Relaxed structures from a DFT study of the Ga vacancy at the threading edge (a-type) dislocation in GaN (P63mc)

They can include metastable forms and reference structures, such as a clean host or a free molecule. Learned potentials proposed many of the starting structures, and made any amorphous part.

The defect in the dipole's cell (Ga339N340, charge -1), relaxed in r2SCAN:
679
Lattice="27.1054 0 -0.0001 1.511 27.6512 -0.0001 0 0 10.3674" pbc="T T T"
Ga 16.19 1.612 0.009
Ga 19.521 1.552 0.002
Ga 12.823 1.767 0.012
Ga 9.43 1.943 0.008
Ga 5.998 2.119 -0.001
Ga 17.882 4.292 0.004
Ga 14.592 4.385 0.006
Ga 11.263 4.545 0.003
Ga 4.122 4.735 -0.001
Ga 7.868 4.753 0.007
Ga 19.522 7.013 0.002
Ga 16.333 7.075 0.007
Ga 13.165 7.211 0.007
Ga 10.041 7.403 0.005
Ga 17.972 9.807 0.011
Ga 21.072 9.773 0
Ga 14.908 9.945 0.017
Ga 11.893 10.134 0.014
Ga 8.966 10.42 0.003
Ga 19.516 12.544 0.007
Ga 16.493 12.693 0.026
Ga 13.5 12.9 0.022
Ga 10.525 13.129 0.014
Ga 7.511 13.292 0.003
Ga 21.033 15.253 0
Ga 15.08 15.667 0.037
Ga 12.081 15.868 0.027
Ga 9.045 16.019 0.013
Ga 19.638 18.093 0.037
Ga 13.707 18.608 0.046
Ga 10.627 18.749 0.023
Ga 7.504 18.818 0.006
Ga 12.352 21.445 0.032
Ga 9.122 21.541 0.012
Ga 21.017 23.712 0.009
Ga 14.162 24.067 0.027
Ga 10.819 24.222 0.015
Ga 7.51 24.282 0.003
Ga 19.346 26.493 0.011
Ga 15.948 26.657 0.022
Ga 12.562 26.833 0.016
Ga 9.182 26.988 0.006
Ga 18.05 15.417 0.059
Ga 16.732 18.407 0.095
Ga 18.903 21.09 0.11
Ga 15.601 21.279 0.086
Ga 17.544 23.886 0.062
N 22.431 18.115 1.735
N 23.245 21.141 1.786
N 25.956 7.143 1.948
N 2.092 7.362 1.947
N 21.076 9.777 1.943
N 24.171 9.855 1.934
N 27.209 10.057 1.931
N 3.033 10.381 1.918
N 8.941 10.423 1.932
N 5.986 10.655 1.901
N 19.523 12.557 1.942
N 22.574 12.573 1.919
N 25.577 12.78 1.914
N 1.431 13.075 1.92
N 4.435 13.3 1.924
N 7.524 13.319 1.935
N 21.039 15.271 1.914
N 24.01 15.479 1.872
N 26.964 15.794 1.904
N 2.88 15.998 1.922
N 5.967 16.074 1.938
N 19.636 18.182 1.897
N 25.33 18.51 1.869
N 1.268 18.702 1.909
N 4.376 18.805 1.933
N 26.522 21.34 1.891
N 2.663 21.484 1.929
N 5.899 21.551 1.949
N 24.544 23.877 1.933
N 27.954 24.078 1.938
N 19.524 1.534 1.967
N 16.193 1.591 1.975
N 22.86 1.575 1.961
N 12.819 1.748 1.977
N 26.251 1.723 1.958
N 2.562 1.909 1.964
N 9.425 1.924 1.976
N 5.998 2.086 1.977
N 17.882 4.28 1.966
N 21.166 4.265 1.96
N 24.474 4.334 1.957
N 14.586 4.373 1.971
N 0.732 4.494 1.959
N 11.242 4.537 1.974
N 4.169 4.708 1.971
N 7.819 4.728 1.979
N 19.523 7.009 1.958
N 22.734 7.029 1.951
N 16.321 7.076 1.964
N 13.119 7.216 1.968
N 9.891 7.416 1.962
N 5.21 7.8 1.951
N 6.779 7.81 1.956
N 17.975 9.816 1.956
N 14.905 9.96 1.964
N 11.876 10.15 1.959
N 16.504 12.716 1.967
N 13.508 12.922 1.966
N 10.532 13.141 1.953
N 18.057 15.455 1.986
N 15.089 15.696 1.979
N 12.091 15.885 1.968
N 9.058 16.036 1.952
N 16.729 18.455 2.021
N 13.71 18.619 1.986
N 7.512 18.823 1.951
N 10.634 18.757 1.967
N 18.801 21.128 1.975
N 15.586 21.273 2.027
N 12.352 21.438 1.985
N 9.127 21.534 1.966
N 21.044 23.659 1.982
N 17.527 23.886 2.017
N 14.154 24.051 1.989
N 4.201 24.222 1.951
N 10.82 24.205 1.976
N 7.514 24.266 1.964
N 19.355 26.468 1.981
N 22.717 26.464 1.964
N 15.945 26.639 1.985
N 26.138 26.629 1.952
N 2.445 26.812 1.955
N 12.561 26.81 1.979
N 5.835 26.966 1.965
N 9.186 26.965 1.974
Ga 20.986 17.097 2.521
Ga 23.972 17.304 2.5
Ga 26.907 17.635 2.547
Ga 22.093 19.795 2.505
Ga 24.991 20.32 2.519
Ga 28.187 20.526 2.549
Ga 22.859 22.925 2.536
Ga 17.853 0.672 2.599
Ga 21.195 0.669 2.589
Ga 14.475 0.824 2.606
Ga 24.583 0.816 2.585
Ga 0.889 0.997 2.587
Ga 11.09 0.999 2.605
Ga 4.311 1.169 2.59
Ga 7.685 1.169 2.597
Ga 16.218 3.437 2.6
Ga 19.521 3.379 2.595
Ga 22.831 3.42 2.589
Ga 12.882 3.588 2.602
Ga 26.185 3.561 2.588
Ga 2.484 3.75 2.594
Ga 9.501 3.768 2.604
Ga 5.997 3.966 2.599
Ga 17.908 6.123 2.599
Ga 21.135 6.107 2.593
Ga 14.685 6.218 2.602
Ga 24.374 6.176 2.587
Ga 0.529 6.331 2.586
Ga 11.449 6.38 2.601
Ga 3.818 6.533 2.589
Ga 8.174 6.555 2.599
Ga 19.518 8.849 2.598
Ga 16.4 8.919 2.607
Ga 22.649 8.868 2.589
Ga 25.757 8.981 2.585
Ga 13.323 9.062 2.609
Ga 1.698 9.19 2.588
Ga 10.29 9.251 2.606
Ga 4.608 9.558 2.587
Ga 7.376 9.575 2.593
Ga 21.055 11.61 2.588
Ga 17.978 11.653 2.607
Ga 24.131 11.69 2.576
Ga 14.948 11.809 2.614
Ga 27.146 11.903 2.574
Ga 11.947 12.004 2.609
Ga 3.001 12.205 2.582
Ga 8.972 12.246 2.6
Ga 5.984 12.413 2.591
Ga 19.51 14.38 2.602
Ga 22.576 14.396 2.563
Ga 16.513 14.563 2.625
Ga 25.57 14.619 2.551
Ga 13.534 14.776 2.619
Ga 1.426 14.91 2.568
Ga 10.533 14.975 2.608
Ga 4.439 15.107 2.585
Ga 7.505 15.126 2.597
Ga 18.163 17.331 2.631
Ga 15.177 17.547 2.644
Ga 12.137 17.725 2.619
Ga 2.845 17.823 2.572
Ga 5.948 17.897 2.589
Ga 9.059 17.861 2.604
Ga 17.228 20.272 2.631
Ga 13.929 20.45 2.624
Ga 4.298 20.633 2.575
Ga 10.717 20.588 2.607
Ga 7.51 20.652 2.593
Ga 19.194 22.83 2.634
Ga 15.799 23.102 2.625
Ga 26.306 23.154 2.553
Ga 2.559 23.312 2.57
Ga 12.454 23.271 2.611
Ga 5.868 23.384 2.586
Ga 9.155 23.369 2.599
Ga 21.031 25.541 2.595
Ga 17.609 25.71 2.614
Ga 24.464 25.713 2.572
Ga 14.219 25.885 2.61
Ga 27.883 25.908 2.576
Ga 10.846 26.046 2.603
Ga 4.169 26.061 2.584
Ga 7.511 26.109 2.593
N 22.39 19.777 4.261
N 24.055 17.228 4.424
N 24.586 0.854 4.548
N 26.179 3.584 4.549
N 21.127 6.113 4.546
N 24.349 6.18 4.54
N 0.449 6.322 4.536
N 3.564 6.491 4.519
N 8.437 6.512 4.528
N 19.513 8.842 4.542
N 22.642 8.861 4.532
N 25.742 8.967 4.526
N 1.664 9.166 4.523
N 10.332 9.226 4.543
N 4.539 9.542 4.5
N 7.453 9.559 4.507
N 17.968 11.636 4.546
N 21.052 11.594 4.527
N 24.138 11.671 4.514
N 27.162 11.875 4.514
N 3.003 12.195 4.513
N 8.979 12.238 4.533
N 5.988 12.375 4.512
N 19.501 14.358 4.531
N 22.585 14.371 4.493
N 25.607 14.575 4.489
N 1.446 14.891 4.507
N 10.527 14.962 4.55
N 4.453 15.086 4.519
N 7.501 15.107 4.533
N 21.024 17.06 4.454
N 26.941 17.612 4.487
N 2.864 17.81 4.515
N 5.954 17.888 4.533
N 9.057 17.851 4.549
N 25.114 20.344 4.468
N 1.129 20.532 4.507
N 4.314 20.638 4.531
N 7.514 20.657 4.548
N 22.892 22.971 4.507
N 26.323 23.196 4.521
N 2.567 23.34 4.535
N 5.871 23.403 4.548
N 24.473 25.763 4.539
N 27.891 25.952 4.54
N 4.176 26.095 4.549
N 17.849 0.698 4.567
N 21.197 0.697 4.557
N 14.473 0.851 4.57
N 0.891 1.033 4.551
N 11.088 1.027 4.569
N 4.316 1.206 4.561
N 7.679 1.203 4.568
N 19.52 3.397 4.556
N 22.829 3.441 4.551
N 16.218 3.455 4.562
N 12.889 3.603 4.564
N 2.473 3.767 4.558
N 9.514 3.78 4.569
N 5.997 4.027 4.575
N 17.911 6.127 4.552
N 14.709 6.218 4.555
N 11.533 6.366 4.551
N 16.401 8.908 4.55
N 13.341 9.046 4.551
N 14.942 11.79 4.555
N 11.944 11.982 4.553
N 16.509 14.548 4.562
N 13.526 14.752 4.565
N 18.174 17.318 4.581
N 15.182 17.525 4.59
N 12.136 17.711 4.567
N 17.208 20.271 4.622
N 13.929 20.45 4.583
N 10.717 20.59 4.564
N 19.226 22.914 4.62
N 15.796 23.131 4.597
N 12.45 23.291 4.576
N 9.153 23.386 4.561
N 21.035 25.57 4.572
N 17.612 25.741 4.581
N 14.214 25.916 4.576
N 7.511 26.134 4.558
N 10.84 26.075 4.569
Ga 22.479 18.098 5.037
Ga 23.359 21.139 5.029
Ga 4.885 7.718 5.084
Ga 7.111 7.733 5.091
Ga 24.034 15.448 5.134
Ga 26.975 15.775 5.143
Ga 25.336 18.497 5.093
Ga 26.578 21.36 5.14
Ga 24.55 23.916 5.15
Ga 16.192 1.611 5.192
Ga 19.522 1.551 5.185
Ga 22.859 1.599 5.178
Ga 12.823 1.767 5.195
Ga 26.248 1.752 5.177
Ga 2.558 1.935 5.18
Ga 9.431 1.944 5.191
Ga 5.999 2.12 5.183
Ga 17.882 4.292 5.187
Ga 21.162 4.279 5.182
Ga 14.593 4.386 5.189
Ga 24.465 4.351 5.176
Ga 0.711 4.508 5.174
Ga 11.264 4.546 5.187
Ga 4.123 4.735 5.183
Ga 7.869 4.753 5.19
Ga 19.522 7.014 5.186
Ga 22.719 7.035 5.178
Ga 16.334 7.078 5.19
Ga 25.91 7.145 5.173
Ga 13.167 7.213 5.189
Ga 1.946 7.352 5.174
Ga 10.042 7.404 5.188
Ga 17.973 9.813 5.194
Ga 21.072 9.776 5.182
Ga 24.163 9.851 5.174
Ga 14.912 9.952 5.198
Ga 27.194 10.044 5.172
Ga 11.896 10.136 5.197
Ga 3.01 10.38 5.172
Ga 8.968 10.421 5.187
Ga 5.988 10.579 5.168
Ga 19.52 12.556 5.192
Ga 22.575 12.57 5.167
Ga 16.503 12.711 5.202
Ga 25.59 12.759 5.159
Ga 13.505 12.905 5.205
Ga 1.439 13.063 5.164
Ga 10.528 13.13 5.197
Ga 4.449 13.272 5.176
Ga 7.513 13.292 5.187
Ga 21.041 15.291 5.15
Ga 18.076 15.47 5.199
Ga 15.092 15.676 5.222
Ga 12.088 15.869 5.208
Ga 2.891 15.981 5.167
Ga 9.05 16.019 5.196
Ga 5.968 16.061 5.182
Ga 16.782 18.439 5.239
Ga 13.726 18.608 5.222
Ga 1.274 18.694 5.151
Ga 10.637 18.749 5.204
Ga 4.379 18.8 5.173
Ga 7.512 18.818 5.189
Ga 15.617 21.278 5.212
Ga 12.361 21.443 5.205
Ga 2.68 21.497 5.162
Ga 9.131 21.541 5.193
Ga 5.904 21.56 5.179
Ga 21.031 23.67 5.19
Ga 17.545 23.89 5.214
Ga 14.161 24.07 5.211
Ga 27.958 24.114 5.161
Ga 4.204 24.247 5.174
Ga 10.821 24.223 5.197
Ga 7.515 24.284 5.186
Ga 19.351 26.487 5.194
Ga 22.717 26.486 5.175
Ga 15.949 26.658 5.202
Ga 26.139 26.664 5.171
Ga 2.446 26.845 5.175
Ga 12.563 26.834 5.198
Ga 5.84 26.993 5.181
Ga 9.183 26.989 5.189
Ga 19.746 18.182 5.347
Ga 18.889 21.13 5.399
N 20.402 20.021 5.98
N 22.416 18.068 6.971
N 25.33 18.506 7.041
N 23.361 21.158 6.999
N 22.858 1.573 7.144
N 26.251 1.724 7.142
N 2.562 1.91 7.148
N 17.882 4.278 7.15
N 21.166 4.263 7.144
N 24.474 4.333 7.141
N 0.732 4.494 7.143
N 19.523 7.006 7.141
N 22.734 7.027 7.134
N 16.32 7.072 7.147
N 25.956 7.142 7.132
N 2.092 7.362 7.131
N 9.889 7.415 7.146
N 5.208 7.8 7.135
N 6.777 7.81 7.139
N 17.973 9.807 7.139
N 21.076 9.771 7.126
N 14.899 9.948 7.145
N 24.171 9.852 7.117
N 11.874 10.147 7.143
N 27.209 10.055 7.115
N 3.032 10.381 7.101
N 8.94 10.422 7.116
N 5.985 10.655 7.085
N 19.518 12.542 7.127
N 22.572 12.563 7.1
N 16.489 12.682 7.143
N 25.578 12.776 7.099
N 1.431 13.074 7.103
N 10.528 13.139 7.136
N 4.434 13.299 7.107
N 7.522 13.319 7.118
N 21.026 15.242 7.073
N 18.009 15.369 7.131
N 24.009 15.467 7.067
N 26.962 15.791 7.086
N 2.879 15.997 7.106
N 9.053 16.035 7.135
N 5.964 16.073 7.121
N 1.268 18.703 7.094
N 4.375 18.805 7.118
N 7.505 18.823 7.134
N 10.617 18.759 7.149
N 26.551 21.344 7.097
N 2.669 21.486 7.117
N 9.109 21.539 7.147
N 5.895 21.552 7.134
N 24.549 23.888 7.117
N 27.956 24.083 7.123
N 4.201 24.224 7.135
N 7.51 24.269 7.147
N 22.714 26.459 7.147
N 26.139 26.632 7.136
N 2.445 26.814 7.139
N 5.834 26.968 7.149
N 19.523 1.532 7.151
N 16.193 1.59 7.159
N 12.817 1.75 7.16
N 9.423 1.926 7.16
N 5.997 2.088 7.16
N 14.585 4.372 7.155
N 11.241 4.537 7.157
N 4.169 4.708 7.155
N 7.818 4.728 7.162
N 13.117 7.212 7.15
N 13.503 12.916 7.15
N 15.073 15.682 7.167
N 12.081 15.882 7.15
N 19.488 17.913 7.23
N 16.675 18.441 7.186
N 13.671 18.624 7.165
N 15.428 21.312 7.163
N 12.297 21.452 7.159
N 21.02 23.632 7.166
N 17.497 23.913 7.179
N 14.135 24.067 7.173
N 10.81 24.212 7.159
N 19.351 26.465 7.166
N 15.937 26.647 7.167
N 12.556 26.816 7.162
N 9.183 26.968 7.157
Ga 22.002 19.885 7.267
N 18.401 21.232 7.309
Ga 22.57 14.38 7.742
Ga 25.571 14.614 7.738
Ga 23.98 17.299 7.679
Ga 26.905 17.634 7.723
Ga 19.51 19.748 7.729
Ga 25.014 20.319 7.689
Ga 28.198 20.525 7.742
Ga 22.874 22.929 7.715
Ga 26.308 23.159 7.736
Ga 17.853 0.672 7.783
Ga 21.193 0.666 7.772
Ga 14.472 0.83 7.79
Ga 24.583 0.817 7.769
Ga 0.888 0.998 7.772
Ga 11.087 1.003 7.789
Ga 4.31 1.17 7.774
Ga 7.683 1.171 7.781
Ga 16.218 3.437 7.784
Ga 19.521 3.378 7.779
Ga 22.831 3.419 7.773
Ga 12.881 3.589 7.786
Ga 26.185 3.562 7.772
Ga 2.484 3.75 7.777
Ga 9.499 3.769 7.788
Ga 5.996 3.966 7.783
Ga 17.908 6.121 7.782
Ga 21.135 6.105 7.776
Ga 14.684 6.216 7.785
Ga 24.374 6.174 7.771
Ga 0.529 6.331 7.769
Ga 11.447 6.378 7.784
Ga 3.817 6.533 7.774
Ga 8.173 6.555 7.783
Ga 19.518 8.845 7.782
Ga 16.398 8.913 7.79
Ga 22.649 8.866 7.773
Ga 25.757 8.979 7.769
Ga 13.319 9.055 7.793
Ga 1.698 9.19 7.772
Ga 10.288 9.249 7.79
Ga 4.607 9.558 7.771
Ga 7.374 9.574 7.777
Ga 17.972 11.639 7.791
Ga 21.054 11.601 7.772
Ga 24.131 11.685 7.759
Ga 14.934 11.789 7.798
Ga 27.147 11.901 7.758
Ga 11.941 12 7.793
Ga 3.001 12.205 7.765
Ga 8.968 12.245 7.784
Ga 5.982 12.412 7.775
Ga 19.496 14.359 7.781
Ga 16.473 14.505 7.808
Ga 13.516 14.766 7.804
Ga 1.424 14.91 7.75
Ga 10.524 14.972 7.792
Ga 4.437 15.106 7.768
Ga 7.501 15.124 7.781
Ga 21.02 17.009 7.763
Ga 15.111 17.533 7.822
Ga 12.108 17.719 7.803
Ga 2.844 17.822 7.755
Ga 5.944 17.896 7.773
Ga 9.048 17.859 7.788
Ga 13.827 20.457 7.812
Ga 4.298 20.632 7.762
Ga 10.685 20.59 7.793
Ga 7.5 20.653 7.778
Ga 15.764 23.118 7.805
Ga 2.559 23.313 7.755
Ga 12.438 23.28 7.794
Ga 5.866 23.385 7.77
Ga 9.148 23.372 7.783
Ga 21.028 25.535 7.773
Ga 17.595 25.729 7.799
Ga 24.465 25.718 7.758
Ga 14.209 25.896 7.796
Ga 27.883 25.91 7.761
Ga 4.169 26.062 7.768
Ga 7.509 26.111 7.777
Ga 10.841 26.051 7.787
Ga 17.954 17.144 7.862
Ga 16.849 20.271 7.895
Ga 19.105 22.93 7.866
N 21.747 19.883 9.372
N 23.979 17.291 9.605
N 20.188 19.853 9.566
N 24.901 20.314 9.648
N 21.197 0.701 9.74
N 24.584 0.849 9.733
N 0.888 1.029 9.736
N 4.315 1.204 9.745
N 19.52 3.397 9.74
N 22.83 3.442 9.734
N 16.217 3.455 9.745
N 12.888 3.603 9.748
N 26.178 3.582 9.733
N 2.471 3.765 9.742
N 17.911 6.126 9.736
N 21.128 6.112 9.73
N 14.707 6.217 9.739
N 24.35 6.18 9.724
N 0.449 6.322 9.72
N 11.532 6.365 9.735
N 3.562 6.491 9.703
N 8.436 6.512 9.712
N 19.513 8.84 9.726
N 16.399 8.904 9.734
N 22.643 8.86 9.716
N 13.337 9.042 9.735
N 25.742 8.967 9.71
N 1.661 9.169 9.708
N 10.33 9.225 9.727
N 4.537 9.543 9.684
N 7.451 9.559 9.69
N 17.962 11.627 9.73
N 21.052 11.589 9.711
N 24.138 11.67 9.697
N 14.933 11.779 9.74
N 27.154 11.884 9.699
N 11.939 11.979 9.737
N 2.999 12.198 9.697
N 8.976 12.238 9.717
N 5.985 12.376 9.696
N 19.489 14.344 9.715
N 22.577 14.362 9.673
N 16.487 14.519 9.749
N 25.581 14.601 9.676
N 13.513 14.746 9.748
N 1.435 14.896 9.691
N 10.52 14.961 9.734
N 4.446 15.088 9.703
N 7.496 15.108 9.717
N 21.017 16.993 9.655
N 26.903 17.621 9.669
N 2.845 17.813 9.699
N 5.943 17.89 9.717
N 9.047 17.851 9.733
N 28.162 20.527 9.699
N 4.288 20.638 9.718
N 7.502 20.657 9.734
N 22.845 22.97 9.684
N 26.291 23.178 9.702
N 2.553 23.333 9.718
N 5.864 23.401 9.732
N 9.149 23.386 9.745
N 21.032 25.592 9.749
N 24.464 25.752 9.726
N 27.882 25.94 9.725
N 4.172 26.091 9.734
N 7.509 26.133 9.742
N 17.846 0.702 9.75
N 14.472 0.851 9.754
N 11.087 1.026 9.754
N 7.678 1.203 9.752
N 9.513 3.779 9.753
N 5.996 4.026 9.759
N 18.051 17.221 9.769
N 15.142 17.514 9.767
N 12.119 17.71 9.751
N 17.119 20.223 9.821
N 13.912 20.452 9.775
N 10.707 20.591 9.751
N 19.225 22.956 9.804
N 15.796 23.119 9.778
N 12.446 23.291 9.76
N 17.606 25.738 9.768
N 14.213 25.915 9.761
N 10.838 26.075 9.753
Ga 22.388 18.144 10.194
Ga 23.132 21.116 10.213
Ga 4.883 7.718 10.267
Ga 7.11 7.734 10.276
Ga 25.581 12.773 10.342
Ga 1.436 13.067 10.349
Ga 24 15.477 10.31
Ga 26.964 15.78 10.33
Ga 25.297 18.489 10.3
Ga 1.249 18.69 10.336
Ga 26.467 21.336 10.31
Ga 2.641 21.49 10.345
Ga 24.526 23.9 10.336
Ga 27.94 24.098 10.345
Ga 22.859 1.6 10.362
Ga 26.246 1.749 10.361
Ga 2.556 1.933 10.364
Ga 21.163 4.279 10.366
Ga 24.466 4.352 10.36
Ga 0.711 4.507 10.358
Ga 22.72 7.035 10.362
Ga 25.911 7.146 10.357
Ga 1.945 7.354 10.358
Ga 24.164 9.851 10.358
Ga 27.191 10.05 10.356
Ga 3.008 10.381 10.356
Ga 5.987 10.58 10.352
Ga 22.576 12.565 10.353
Ga 4.446 13.273 10.36
Ga 2.884 15.982 10.351
Ga 5.963 16.061 10.366
Ga 4.366 18.8 10.357
Ga 5.889 21.558 10.364
Ga 4.196 24.241 10.358
Ga 22.716 26.494 10.361
Ga 26.133 26.658 10.356
Ga 2.441 26.839 10.359
Ga 5.837 26.991 10.365
